Relaxed structures: R-3m Bi3Se4(0001) on P63/mmc Hf(0001)

7 cells of Bi3Se4(0001) on 13 of Hf(0001), with [5-4-10] along [7-5-20]; the film is strained by +0.2% and +0.2% in the plane and −0.3% along its normal. The learned potential PET-MAD placed the film on the substrate, for up to three pairs of terminations. DFT then relaxed up to 6 Å on each side of the interface, with the rest of the substrate held and the rest of the film rigid, and the same atoms of each slab alone.

The interface (21 Bi, 65 Hf and 28 Se atoms), relaxed in r2SCAN+rVV10:
114
Lattice="-3.1827 11.0253 0 -7.9568 -8.269 0 0 0 35.84" pbc="T T F"
Hf -7.96 -4.594 6.608
Hf -4.778 -4.594 6.608
Hf -9.552 -1.838 6.608
Hf -6.369 -1.838 6.608
Hf -3.186 -1.838 6.608
Hf -7.96 0.919 6.608
Hf -4.778 0.919 6.608
Hf -1.595 0.919 6.608
Hf -9.552 3.675 6.608
Hf -6.369 3.675 6.608
Hf -3.186 3.675 6.608
Hf -4.778 6.431 6.608
Hf -3.186 9.188 6.608
Hf -7.957 -6.433 9.029
Hf -6.366 -3.676 9.029
Hf -7.957 -0.92 9.029
Hf -4.775 -0.92 9.029
Hf -1.592 -0.92 9.029
Hf -9.549 1.836 9.029
Hf -6.366 1.836 9.029
Hf -3.183 1.836 9.029
Hf -7.957 4.593 9.029
Hf -4.775 4.593 9.029
Hf -1.592 4.593 9.029
Hf -6.366 7.349 9.029
Hf -3.183 7.349 9.029
Hf -7.957 -4.594 11.591
Hf -4.774 -4.594 11.591
Hf -9.548 -1.837 11.591
Hf -6.365 -1.837 11.591
Hf -3.183 -1.838 11.591
Hf -7.957 0.919 11.591
Hf -4.774 0.919 11.591
Hf -1.591 0.919 11.591
Hf -9.548 3.675 11.591
Hf -6.365 3.675 11.591
Hf -3.183 3.675 11.591
Hf -4.774 6.431 11.591
Hf -3.183 9.188 11.591
Hf -7.956 -6.433 13.97
Hf -6.32 -3.664 14.123
Hf -1.637 -0.932 14.121
Hf -9.581 1.797 14.133
Hf -3.198 1.888 14.14
Hf -7.92 4.584 14.114
Hf -1.613 4.631 14.1
Hf -7.952 -0.925 14.166
Hf -4.78 -0.902 14.185
Hf -6.37 1.851 14.177
Hf -4.762 4.604 14.168
Hf -6.364 7.342 14.156
Hf -3.2 7.37 14.158
Hf -7.974 -4.687 16.397
Hf -1.479 0.98 16.428
Hf -9.623 3.736 16.416
Hf -4.78 -4.672 16.589
Hf -3.198 -1.922 16.642
Hf -9.607 -1.832 16.598
Hf -4.688 0.91 16.649
Hf -7.944 1 16.63
Hf -6.309 3.727 16.642
Hf -3.091 3.722 16.623
Hf -4.77 6.434 16.637
Hf -3.284 9.249 16.602
Hf -6.43 -1.883 16.66
Se -8.147 -3.058 18.445
Se -9.645 0.087 18.448
Se -8.114 3.058 18.45
Se -4.855 -2.935 18.534
Se -2.763 -0.06 18.472
Se -6.317 -0.021 18.521
Se -4.589 2.775 18.582
Bi -7.897 -6.392 18.87
Bi -3.278 5.52 19.283
Bi -6.384 5.589 19.31
Bi -4.74 8.155 19.338
Bi -4.201 0.838 20.734
Bi -8.246 0.858 20.736
Bi -6.968 -1.856 21.398
Se -9.332 -2.791 22.257
Se -2.242 2.134 22.446
Se -10.56 1.474 22.494
Se -5.724 -5.505 22.63
Se -3.829 -1.496 22.585
Se -6.325 2.044 22.616
Se -4.67 5.926 22.711
Bi -7.99 -4.483 24.143
Bi -6.171 -0.546 24.143
Bi -1.851 -0.152 24.143
Bi -8.672 2.998 24.143
Bi -4.352 3.392 24.143
Bi -6.853 6.936 24.143
Bi -2.534 7.329 24.143
Se -7.763 -6.976 25.768
Se -5.945 -3.039 25.768
Se -8.445 0.505 25.768
Se -4.126 0.899 25.768
Se -6.627 4.443 25.768
Se -2.307 4.836 25.768
Se -4.808 8.38 25.768
Bi -5.715 -5.535 27.747
Bi -8.216 -1.992 27.747
Bi -3.896 -1.598 27.747
Bi -10.716 1.552 27.747
Bi -6.397 1.946 27.747
Bi -2.078 2.34 27.747
Bi -4.578 5.884 27.747
Se -7.991 -4.483 29.133
Se -6.172 -0.546 29.133
Se -1.853 -0.152 29.133
Se -8.673 2.998 29.133
Se -4.354 3.392 29.133
Se -6.854 6.936 29.133
Se -2.535 7.33 29.133

The strained slab of R-3m Bi3Se4(0001) alone (21 Bi and 28 Se atoms), relaxed in r2SCAN+rVV10:
49
Lattice="-3.1827 11.0253 0 -7.9568 -8.269 0 0 0 23.04" pbc="T T F"
Se -7.961 -4.536 6.565
Se -6.142 -0.598 6.565
Se -1.823 -0.205 6.565
Se -8.643 2.946 6.565
Se -4.324 3.339 6.565
Se -6.824 6.883 6.565
Se -2.505 7.277 6.565
Bi -7.712 -7.033 7.93
Bi -5.893 -3.095 7.93
Bi -8.394 0.448 7.93
Bi -4.074 0.842 7.93
Bi -6.575 4.386 7.93
Bi -2.256 4.78 7.93
Bi -4.756 8.323 7.93
Se -5.694 -5.582 9.903
Se -8.194 -2.039 9.903
Se -3.875 -1.645 9.903
Se -10.695 1.505 9.903
Se -6.375 1.899 9.903
Se -2.056 2.293 9.903
Se -4.557 5.837 9.903
Bi -7.954 -4.532 11.517
Bi -6.135 -0.594 11.517
Bi -1.815 -0.201 11.517
Bi -8.636 2.949 11.517
Bi -4.316 3.343 11.517
Bi -6.817 6.887 11.517
Bi -2.498 7.281 11.517
Se -7.727 -7.025 13.142
Se -5.909 -3.088 13.142
Se -8.409 0.456 13.142
Se -4.09 0.85 13.142
Se -6.591 4.394 13.142
Se -2.271 4.788 13.142
Se -4.772 8.331 13.142
Bi -5.679 -5.584 15.122
Bi -8.18 -2.04 15.122
Bi -3.86 -1.646 15.122
Bi -10.68 1.504 15.122
Bi -6.361 1.897 15.122
Bi -2.042 2.291 15.122
Bi -4.542 5.835 15.122
Se -7.955 -4.532 16.507
Se -6.137 -0.594 16.507
Se -1.817 -0.201 16.507
Se -8.637 2.95 16.507
Se -4.318 3.343 16.507
Se -6.819 6.887 16.507
Se -2.499 7.281 16.507
